Relaxed crystal structures

Sm2Fe5Co12C (C2/m), relaxed in r2SCAN:
{"group": "C2/m", "cell": {"a": 9.604, "b": 8.537, "c": 6.295, "beta": 98.71}, "sites": [["Sm", "4i", 0.3399, 0, 0.143], ["Fe", "2a", 0, 0, 0], ["Fe", "4f", 0.25, 0.25, 0.5], ["Fe", "4i", 0.095, 0, 0.4041], ["Co", "4h", 0, 0.281, 0.5], ["Co", "4i", 0.3446, 0, 0.6457], ["Co", "8j", 0.0937, 0.2456, 0.1535], ["Co", "8j", 0.1413, 0.1411, 0.7856], ["C", "2d", 0, 0.5, 0.5]]}

Ho2Fe17C3 (R-3m), relaxed in r2SCAN:
{"group": "R-3m", "cell": {"a": 8.683, "c": 12.533}, "sites": [["Ho", "6c", 0, 0, 0.341], ["Fe", "6c", 0, 0, 0.0964], ["Fe", "9d", 0.5, 0, 0.5], ["Fe", "18f", 0.2834, 0, 0], ["Fe", "18h", 0.163, 0.837, 0.1797], ["C", "9e", 0.5, 0, 0]]}

Mo6Fe6C (Fd-3m), relaxed in r2SCAN:
{"group": "Fd-3m", "origin": 2, "cell": {"a": 11.03}, "sites": [["Mo", "48f", 0.4312, 0.125, 0.125], ["Fe", "16c", 0, 0, 0], ["Fe", "32e", 0.2071, 0.2071, 0.2071], ["C", "8b", 0.375, 0.375, 0.375]]}
